Relaxed structures from a DFT study of the reaction H2* → 2 H* on Al-terminated RuAl(100) precovered with 1.9 tmm per nm²

They can include metastable forms and reference structures, such as a clean host or a free molecule. Learned potentials proposed many of the starting structures, and made any amorphous part.

A slab (Al48C8H12Ru36), relaxed in rev-vdW-DF2 with the first 48 atoms held:
104
Lattice="10.7907 0 0 -4.1503 9.9606 0 0 0 25" pbc="T T F"
Al 0 0 6
Al 4.15 0.83 6
Al 8.3 1.66 6
Al 1.66 2.49 6
Al 5.81 3.32 6
Al -0.83 4.15 6
Al 3.32 4.98 6
Al 7.471 5.81 6
Al 0.83 6.64 6
Al 4.98 7.471 6
Al -1.66 8.3 6
Al 2.49 9.131 6
Ru 2.075 0.415 7.496
Ru 6.225 1.245 7.496
Ru -0.415 2.075 7.496
Ru 3.735 2.905 7.496
Ru 7.886 3.735 7.496
Ru 1.245 4.565 7.496
Ru 5.395 5.395 7.496
Ru -1.245 6.225 7.496
Ru 2.905 7.056 7.496
Ru 7.055 7.886 7.496
Ru 0.415 8.716 7.496
Ru 4.565 9.546 7.496
Al 0 0 8.993
Al 4.15 0.83 8.993
Al 8.3 1.66 8.993
Al 1.66 2.49 8.993
Al 5.81 3.32 8.993
Al -0.83 4.15 8.993
Al 3.32 4.98 8.993
Al 7.471 5.81 8.993
Al 0.83 6.64 8.993
Al 4.98 7.471 8.993
Al -1.66 8.3 8.993
Al 2.49 9.131 8.993
Ru 2.075 0.415 10.489
Ru 6.225 1.245 10.489
Ru -0.415 2.075 10.489
Ru 3.735 2.905 10.489
Ru 7.886 3.735 10.489
Ru 1.245 4.565 10.489
Ru 5.395 5.395 10.489
Ru -1.245 6.225 10.489
Ru 2.905 7.056 10.489
Ru 7.055 7.886 10.489
Ru 0.415 8.716 10.489
Ru 4.565 9.546 10.489
Al 0.008 0.005 11.957
Al 4.161 0.802 11.986
Al 8.29 1.644 11.958
Al 1.638 2.486 11.975
Al 5.812 3.33 11.958
Al -0.811 4.178 11.969
Al 3.323 5.009 11.993
Al 7.475 5.788 11.975
Al 0.848 6.667 12.016
Al 4.951 7.47 11.987
Al -1.635 8.314 11.993
Al 2.463 9.089 12.006
Ru 3.704 2.898 13.437
Ru 7.062 7.854 13.438
Ru 2.114 0.428 13.538
Ru 6.209 1.226 13.514
Ru -0.428 2.084 13.483
Ru 7.899 3.726 13.483
Ru 1.293 4.564 13.547
Ru 5.392 5.437 13.539
Ru -1.265 6.268 13.547
Ru 4.554 9.523 13.514
Ru 2.961 7.013 13.653
Ru 0.355 8.75 13.653
Al 5.799 3.33 14.684
Al -0.816 4.17 14.739
Al -4.136 9.953 14.683
Al 8.296 1.653 14.769
Al 0.826 6.634 14.814
Al 2.482 9.118 14.819
Al 1.603 2.466 14.926
Al 7.47 5.748 14.926
Al 4.137 0.957 15.034
Al 3.393 4.858 15.038
Al 5.105 7.507 15.036
Al -1.799 8.321 15.036
C 4.029 1.66 17.069
C 1.705 2.502 17.054
C 3.537 4.16 17.077
C 7.469 5.859 17.055
C 5.798 7.679 17.07
C -2.495 8.187 17.076
C 3.103 2.776 17.159
C 7.185 7.255 17.159
H 1.377 1.508 17.379
H 5.058 1.898 17.371
H 1.026 3.304 17.367
H 4.577 4.322 17.393
H 6.679 5.175 17.384
H 8.471 5.542 17.366
H 5.621 8.72 17.374
H -2.744 9.21 17.39
H 3.667 0.765 17.597
H 2.861 4.849 17.604
H 5.112 6.998 17.597
H -1.599 7.827 17.604
